Relaxed structures from a DFT study of an N vacancy near the interface of Al2O3 on GaN(0001)

They can include metastable forms and reference structures, such as a clean host or a free molecule. Learned potentials proposed many of the starting structures, and made any amorphous part.

A periodic cell (Al104Ga150H8N149O158, charge -1), relaxed in HSE06:
569
Lattice="11.037 11.47 0 -11.92 11.47 0 -0.3313 -0.3754 23.6772" pbc="T T T"
N -3.619 5.499 0.035
N 0.793 10.092 0.039
N -4.059 16.969 0.046
N 0.351 21.556 0.037
N 2.527 4.002 0.07
N -0.526 4.783 0.105
N -3.177 13.927 0.12
N 8.293 13.923 0.108
N 2.083 15.478 0.084
N -0.966 16.257 0.13
N 0.334 1.682 0.181
N 4.747 6.267 0.161
N 1.682 7.062 0.245
N -4.514 8.557 0.151
N 6.958 8.555 0.155
N -7.571 9.366 0.187
N 3.901 9.367 0.184
N -5.378 11.642 0.238
N 6.092 11.641 0.238
N -0.106 13.159 0.202
N 4.307 17.738 0.17
N -1.433 7.834 0.283
N -2.322 10.89 0.283
N 9.151 10.887 0.281
N 1.242 18.534 0.261
N -1.877 19.303 0.297
Ga -8.934 10.626 0.741
Ga 2.544 10.628 0.748
Ga -6.76 12.953 0.674
Ga 4.716 12.955 0.677
Ga -9.764 13.66 0.69
Ga 1.716 13.667 0.709
Ga -4.564 15.209 0.679
Ga 6.912 15.21 0.67
Ga -7.607 15.941 0.743
Ga -1.006 3.005 0.754
Ga 1.222 5.241 0.786
Ga -1.902 6.004 0.787
Ga -4.922 6.752 0.771
Ga 3.479 7.573 0.813
Ga 0.342 8.358 0.828
Ga -5.808 9.828 0.831
Ga 5.662 9.827 0.833
Ga -0.513 11.338 0.805
Ga -1.444 14.481 0.78
Ga 3.869 15.942 0.754
Ga 0.782 16.715 0.809
Ga -2.345 17.474 0.81
Ga -5.369 18.221 0.774
Ga 3.04 19.045 0.822
Ga -0.101 19.827 0.838
Ga -0.957 22.804 0.796
Ga -2.791 9.083 0.883
Ga 8.679 9.083 0.888
Ga -3.618 12.2 0.858
Ga 7.854 12.198 0.851
N 2.11 2.19 2.655
N -0.984 2.961 2.701
N 4.31 4.491 2.7
N 1.223 5.255 2.725
N -1.872 6.019 2.734
N -4.95 6.79 2.73
N 6.523 6.786 2.733
N 3.433 7.561 2.745
N -8.939 10.618 2.705
N 2.538 10.621 2.711
N -0.525 11.373 2.746
N -6.735 12.912 2.663
N 4.74 12.913 2.666
N 1.67 13.673 2.677
N -1.419 14.444 2.729
N -4.525 15.2 2.678
N 6.95 15.2 2.669
N 3.863 15.962 2.715
N 0.783 16.734 2.75
N -0.971 22.837 2.736
N 0.352 8.331 2.759
N -2.754 9.091 2.805
N 8.715 9.087 2.81
N 5.64 9.85 2.767
N -5.829 9.854 2.766
N -3.63 12.162 2.783
N 7.839 12.156 2.776
N -2.314 17.485 2.76
N 2.994 19.033 2.758
N -0.092 19.799 2.772
Ga 0.35 1.693 3.347
Ga 2.552 3.965 3.333
Ga -8.488 12.402 3.338
Ga 2.988 12.404 3.348
Ga -6.283 14.686 3.335
Ga 5.196 14.686 3.334
Ga -0.551 4.742 3.357
Ga -3.638 5.5 3.356
Ga 4.754 6.273 3.362
Ga 1.669 7.039 3.38
Ga -1.417 7.801 3.389
Ga -4.517 8.569 3.411
Ga 6.948 8.564 3.415
Ga 3.861 9.348 3.382
Ga -7.608 9.357 3.376
Ga 0.794 10.106 3.41
Ga -2.299 10.881 3.406
Ga 9.174 10.88 3.4
Ga -5.412 11.656 3.373
Ga 6.059 11.65 3.372
Ga -0.089 13.167 3.366
Ga -3.195 13.956 3.377
Ga 8.279 13.95 3.363
Ga 2.106 15.448 3.366
Ga -0.982 16.221 3.396
Ga -4.088 16.971 3.37
Ga 4.322 17.745 3.361
Ga 1.23 18.515 3.399
Ga -1.867 19.273 3.397
Ga 0.353 21.581 3.403
N 0.343 1.681 5.301
N 2.553 3.954 5.275
N -0.568 4.729 5.294
N -3.632 5.515 5.306
N 4.741 6.288 5.313
N 1.654 7.02 5.315
N -1.408 7.802 5.335
N 3.853 9.338 5.33
N -7.607 9.352 5.325
N 9.177 10.872 5.346
N -5.401 11.65 5.321
N 6.064 11.64 5.319
N -8.493 12.394 5.295
N 2.978 12.403 5.304
N -0.096 13.16 5.321
N -3.183 13.94 5.331
N 8.284 13.927 5.315
N -6.28 14.692 5.293
N 5.197 14.693 5.293
N 2.095 15.454 5.323
N -0.984 16.22 5.348
N -4.087 16.989 5.322
N 4.319 17.76 5.313
N 1.221 18.511 5.346
N -1.864 19.274 5.346
N 0.343 21.57 5.345
N -4.502 8.586 5.352
N 6.954 8.577 5.356
N 0.783 10.091 5.351
N -2.292 10.875 5.351
Ga 4.305 4.498 5.927
Ga 1.21 5.216 5.906
Ga 6.964 15.207 5.948
Ga 3.872 15.97 5.93
Ga 2.101 2.188 5.959
Ga -0.98 2.948 5.959
Ga -1.866 6.022 5.959
Ga -4.944 6.794 5.953
Ga 6.502 6.789 5.974
Ga 3.399 7.548 5.979
Ga -8.045 7.565 5.957
Ga 0.357 8.295 6.007
Ga -2.717 9.081 5.99
Ga 8.732 9.084 5.981
Ga -5.836 9.866 5.965
Ga 5.616 9.857 5.971
Ga -8.932 10.622 5.976
Ga 2.543 10.622 5.983
Ga -0.525 11.378 5.998
Ga 10.944 11.378 5.99
Ga -3.628 12.148 5.967
Ga 7.835 12.141 5.961
Ga -6.736 12.916 5.951
Ga 4.741 12.915 5.952
Ga 1.661 13.67 5.978
Ga -1.414 14.43 5.985
Ga -4.521 15.207 5.96
Ga 0.778 16.73 5.993
Ga -2.323 17.492 5.975
Ga -0.102 19.788 5.991
N 1.176 5.13 7.809
N 2.093 2.163 7.914
N -0.984 2.912 7.912
N -4.064 3.745 7.895
N 4.3 4.516 7.869
N -1.865 6.027 7.906
N -4.931 6.817 7.895
N 6.492 6.809 7.922
N -8.051 7.574 7.905
N 3.354 7.55 7.927
N -2.682 9.078 7.941
N 8.746 9.081 7.929
N -5.832 9.877 7.911
N 5.605 9.868 7.914
N -8.941 10.617 7.924
N 2.536 10.636 7.923
N -12.002 11.358 7.944
N -0.507 11.372 7.947
N -3.62 12.14 7.917
N 7.834 12.124 7.911
N -6.746 12.921 7.897
N 4.732 12.928 7.896
N 1.653 13.679 7.936
N -1.405 14.423 7.943
N -4.517 15.212 7.907
N 3.87 15.989 7.872
N -2.336 17.491 7.925
N -0.102 19.778 7.944
N 0.385 8.276 7.956
N 0.767 16.734 7.963
Ga -2.756 2.439 8.532
Ga 2.553 3.95 8.507
Ga -0.59 4.712 8.531
Ga -6.701 6.306 8.492
Ga 4.699 6.316 8.549
Ga -4.473 8.616 8.523
Ga 6.954 8.61 8.527
Ga -7.604 9.363 8.543
Ga -3.19 13.929 8.542
Ga -6.303 14.715 8.509
Ga 5.196 14.712 8.502
Ga 2.127 15.456 8.545
Ga 0.342 1.657 8.615
Ga -3.621 5.535 8.557
Ga 1.609 6.864 8.641
Ga -1.356 7.777 8.631
Ga 3.829 9.336 8.564
Ga -10.688 10.079 8.612
Ga 0.802 10.065 8.614
Ga -2.272 10.877 8.582
Ga 9.183 10.871 8.576
Ga -5.403 11.676 8.552
Ga 6.052 11.661 8.557
Ga -8.499 12.393 8.583
Ga 2.979 12.407 8.583
Ga -0.092 13.139 8.631
Ga -1.028 16.223 8.58
Ga -4.11 17.006 8.571
Ga 1.235 18.529 8.577
Ga -1.866 19.257 8.588
N -6.678 6.341 10.415
N -6.315 14.759 10.434
N 5.205 14.757 10.426
N -2.745 2.455 10.465
N 2.578 3.977 10.466
N -0.634 4.718 10.497
N -3.634 5.562 10.518
N 4.628 6.405 10.479
N -4.433 8.677 10.454
N 6.973 8.671 10.458
N -7.605 9.388 10.484
N 3.856 9.434 10.493
N -2.247 10.902 10.527
N 9.215 10.883 10.523
N -5.426 11.732 10.496
N 6.046 11.735 10.503
N -8.527 12.408 10.538
N 2.968 12.455 10.536
N -3.192 13.948 10.477
N 2.16 15.478 10.506
N -4.16 17.032 10.533
N -1.857 19.23 10.541
N 0.343 1.63 10.616
N -1.245 7.771 10.591
N -10.668 10.021 10.578
N 0.826 10.098 10.56
N -0.097 13.143 10.627
N -1.062 16.236 10.552
N 1.261 18.514 10.561
Ga 1.214 5.361 10.759
Ga -4.066 3.746 11.043
Ga 0.77 16.705 11.002
Ga -1.003 2.937 11.115
Ga 4.321 4.596 11.07
Ga -4.938 6.888 11.073
Ga 6.415 6.896 11.091
Ga -7.977 7.601 11.084
Ga -2.611 9.102 11.094
Ga 8.759 9.11 11.093
Ga -5.812 9.929 11.055
Ga 5.627 9.938 11.063
Ga -1.456 14.421 11.139
Ga -4.553 15.207 11.054
Ga 3.945 16.049 11.069
Ga 2.11 2.248 11.188
Ga -8.931 10.627 11.207
Ga 2.552 10.68 11.201
Ga -3.632 12.153 11.164
Ga 7.839 12.151 11.162
Ga -6.774 13.008 11.151
Ga 4.72 13.025 11.163
Ga 1.681 13.72 11.204
Ga -0.106 19.714 11.25
Ga -1.886 6.045 11.259
Ga 3.248 7.747 11.28
Ga -11.987 11.274 11.286
Ga -0.497 11.297 11.288
Ga -2.421 17.504 11.268
Ga 0.649 8.287 11.39
O 1.063 5.151 12.681
H -3.59 12.132 12.705
H 7.893 12.115 12.702
O -4.88 7.408 12.839
O 0.641 16.517 12.833
O 6.622 7.391 12.853
O -7.584 7.528 12.885
O -2.399 9.006 12.937
O -6.123 10.011 12.87
O 5.382 10.007 12.89
O -7.077 13.369 12.936
O 4.371 13.447 12.931
O -4.606 14.853 12.878
O 6.886 14.868 12.87
O -7.159 16.235 12.926
O 4.328 16.27 12.918
O -2.827 20.442 12.922
O 1.849 2.548 13.032
O 3.992 7.539 12.963
O -1.079 3.039 13.052
O -2.438 6.159 13.123
O -0.222 10.746 13.094
O -8.91 10.86 13.1
O 2.588 10.88 13.107
O 1.4 13.958 13.051
O -1.531 14.491 13.079
O -2.868 17.608 13.142
O -0.674 22.191 13.089
O -0.208 19.341 13.166
O 0.192 7.918 13.295
Al 0.51 3.693 13.713
Al -3.316 7.699 13.661
Al -6.324 14.765 13.738
Al 5.172 14.805 13.738
Al -3.744 19.147 13.67
Al -6.167 8.401 13.803
Al 5.357 8.395 13.832
Al 0.061 15.075 13.788
Al -2.738 2.924 13.867
Al 4.075 6.079 13.934
Al 0.864 6.413 13.89
Al -7.287 10.916 13.915
Al 4.201 10.876 13.932
Al -3.2 14.382 13.882
Al 3.596 17.563 13.914
Al 0.393 17.861 13.938
Al -0.898 9.252 14.067
Al -1.334 20.696 14.059
Al -10.339 11.157 14.31
Al 1.147 11.196 14.315
Al 2.396 13.915 14.54
Al -9.132 13.915 14.552
O 2.446 6.181 14.732
O 8.21 12.821 14.738
O -0.269 5.251 14.767
O -3.272 12.814 14.757
O -0.732 16.72 14.831
O 1.99 17.685 14.75
Al -2.136 5.757 14.895
O -4.506 8.637 14.86
O 6.991 8.618 14.869
Al -2.576 17.208 14.921
O -7.216 9.443 14.961
O 4.299 9.429 14.993
O -6.401 11.951 15.025
O 5.072 11.963 15.003
O -7.807 15.049 15.011
O 3.682 15.092 15.005
O 5.109 6.835 15.118
O -6.392 6.882 15.062
O -1.879 7.632 15.116
O -2.272 19.098 15.109
O 0.411 0.804 15.155
O -2.496 4.038 15.169
O -2.018 10.268 15.231
O 9.452 10.258 15.21
O -8.91 12.265 15.236
O -0.038 12.314 15.153
O -5.273 14.457 15.23
O 6.211 14.465 15.224
O -2.946 15.492 15.185
O 0.273 21.117 15.239
O 1.302 3.197 15.342
O 0.736 9.717 15.271
Al 9.699 11.987 15.348
O 2.572 12.275 15.252
Al -1.776 11.998 15.369
O 0.908 14.66 15.366
Al -4.905 12.652 15.591
Al 6.573 12.659 15.574
O -3.954 5.948 15.678
O -4.368 17.419 15.691
Al -3.499 9.644 15.942
Al 7.98 9.647 15.944
Al -4.969 7.337 16.123
Al 6.521 7.325 16.149
Al -4.007 4.231 16.287
Al -4.452 15.694 16.295
Al 2.435 6.483 16.483
O -4.22 11.098 16.549
O 7.255 11.101 16.536
Al -7.436 12.327 16.498
Al 4.045 12.325 16.494
Al 1.993 17.972 16.499
Al 0.609 1.977 16.62
Al -0.138 5.03 16.573
Al -7.401 9.171 16.646
Al 0.186 13.464 16.633
Al -0.583 16.54 16.629
Al 4.076 9.159 16.671
Al -7.561 15.432 16.732
Al 3.914 15.444 16.733
O -1.16 1.435 16.83
O -8.885 8.229 16.833
O 2.584 8.216 16.834
O -1.588 12.922 16.849
O -1.719 5.812 16.94
O 0.775 6.439 16.891
Al 0.992 9.131 16.89
O 0.321 17.973 16.895
Al 0.539 20.573 16.889
Al -1.861 7.596 17.015
O -2.17 17.298 16.974
Al -2.292 19.08 17.02
O -3.503 8.289 17.096
O 7.986 8.289 17.096
O -5.773 12.909 17.208
O 5.704 12.907 17.194
O -6.15 8.069 17.349
O -8.1 13.847 17.307
O 3.381 13.855 17.296
O 3.251 5.222 17.414
O 5.34 8.073 17.371
O -0.691 8.876 17.433
O -5.987 15.986 17.385
O 5.487 15.992 17.382
O 2.797 16.7 17.416
O -1.145 20.369 17.441
O -0.033 3.544 17.509
O -7.507 10.761 17.456
O 3.966 10.762 17.459
O -0.448 15.037 17.519
O -2.967 3.817 17.766
O -3.407 15.294 17.779
Al -1.908 2.458 18.019
Al -2.359 13.931 18.033
Al -4.772 11.833 18.068
Al 6.705 11.835 18.059
O -10.436 12.86 18.105
O 1.063 12.88 18.125
O -9.927 9.856 18.476
O 1.556 9.864 18.484
Al -2.403 5.348 18.685
O 8.053 12.652 18.745
Al -2.85 16.83 18.701
O -3.424 12.651 18.756
O -1.782 7.196 18.986
Al -8.594 13.806 18.999
Al 2.859 13.805 18.979
O -2.216 18.695 19.011
Al -6.41 7.688 19.061
Al 5.067 7.687 19.078
Al -1.196 9.314 19.101
Al -1.652 20.771 19.122
O -5.571 10.792 19.244
O 5.903 10.799 19.241
Al -10.397 11.454 19.198
Al 1.091 11.462 19.209
Al -6.021 16.116 19.209
Al 5.453 16.115 19.204
O 2.139 3.68 19.346
O -0.63 11.03 19.3
O -1.079 22.487 19.318
Al 0.312 3.458 19.376
Al 2.927 5.328 19.363
O -6.829 6.022 19.424
O 4.65 6.018 19.43
O -7.737 8.818 19.426
O 3.737 8.819 19.427
O -2.788 10.118 19.368
O 8.678 10.12 19.37
Al -7.393 10.656 19.35
Al 4.082 10.661 19.353
Al -0.132 14.944 19.389
O 1.692 15.159 19.357
Al 2.489 16.8 19.376
O -0.92 2.191 19.503
O -0.773 4.944 19.47
O 1.671 6.649 19.463
O -1.362 13.673 19.51
O -1.212 16.433 19.466
O 1.23 18.121 19.466
O -8.532 12.078 19.595
O 2.946 12.084 19.602
O -3.935 5.2 19.704
Al 1.932 8.451 19.653
Al -2.06 11.974 19.683
Al 9.412 11.97 19.678
O -7.098 14.749 19.688
O 4.362 14.755 19.683
O -4.376 16.679 19.714
Al 1.497 19.924 19.655
Al -0.2 6.66 19.805
Al -0.638 18.14 19.826
O -4.989 8.103 19.943
Al -4.363 9.689 19.866
Al 7.105 9.697 19.873
O 6.491 8.106 19.952
O 0.103 8.501 20.075
O -0.329 19.977 20.09
O -10.341 11.19 21.134
O 1.132 11.197 21.138
O 0.541 3.616 21.305
O 3.048 5.135 21.297
O -7.504 10.625 21.318
O 3.968 10.628 21.321
O 6.283 13.568 21.349
O 0.096 15.099 21.317
O 2.606 16.61 21.307
O -2.599 12.102 21.416
O 8.868 12.1 21.41
O -5.181 13.57 21.356
O -9.44 8.657 21.473
O 2.029 8.66 21.469
O -8.514 13.755 21.54
O -6.11 16.251 21.537
O 5.365 16.251 21.532
O -2.52 3.854 21.584
Al -3.874 5.132 21.646
O -0.698 6.321 21.55
O -4.234 9.759 21.635
O 7.233 9.764 21.642
O 2.958 13.759 21.554
Al -6.673 14.418 21.569
Al 4.794 14.421 21.561
O -2.955 15.331 21.595
O -1.14 17.793 21.567
O -3.459 6.924 21.724
O -6.65 7.647 21.749
O 4.821 7.649 21.744
O -1.447 9.267 21.747
Al -8.758 11.925 21.671
Al 2.717 11.931 21.68
Al -4.315 16.604 21.661
O -3.903 18.395 21.735
O -1.898 20.733 21.747
Al 0.471 9.601 21.769
Al 0.033 21.065 21.765
Al 2.237 3.644 21.858
Al -0.871 4.518 21.893
Al -4.848 8.071 21.891
Al 6.626 8.074 21.896
Al -3.57 13.608 21.912
Al 7.896 13.605 21.901
Al 1.794 15.119 21.871
Al -1.311 15.994 21.923
Al 4.476 5.9 21.977
Al -7.815 9.009 22.009
Al 3.655 9.01 22.007
Al 4.038 17.371 21.986
Al -1.849 7.528 22.136
Al -2.713 10.478 22.142
Al 8.76 10.478 22.14
Al -2.295 18.998 22.15
H -0.019 1.281 22.84
H 1.346 6.717 22.904
H -5.671 11.235 22.896
H 5.796 11.232 22.896
H -0.46 12.764 22.861
H 0.905 18.184 22.92
N -8.825 11.98 23.646
N 2.648 11.984 23.655
N -6.659 14.335 23.651
N 4.814 14.338 23.654
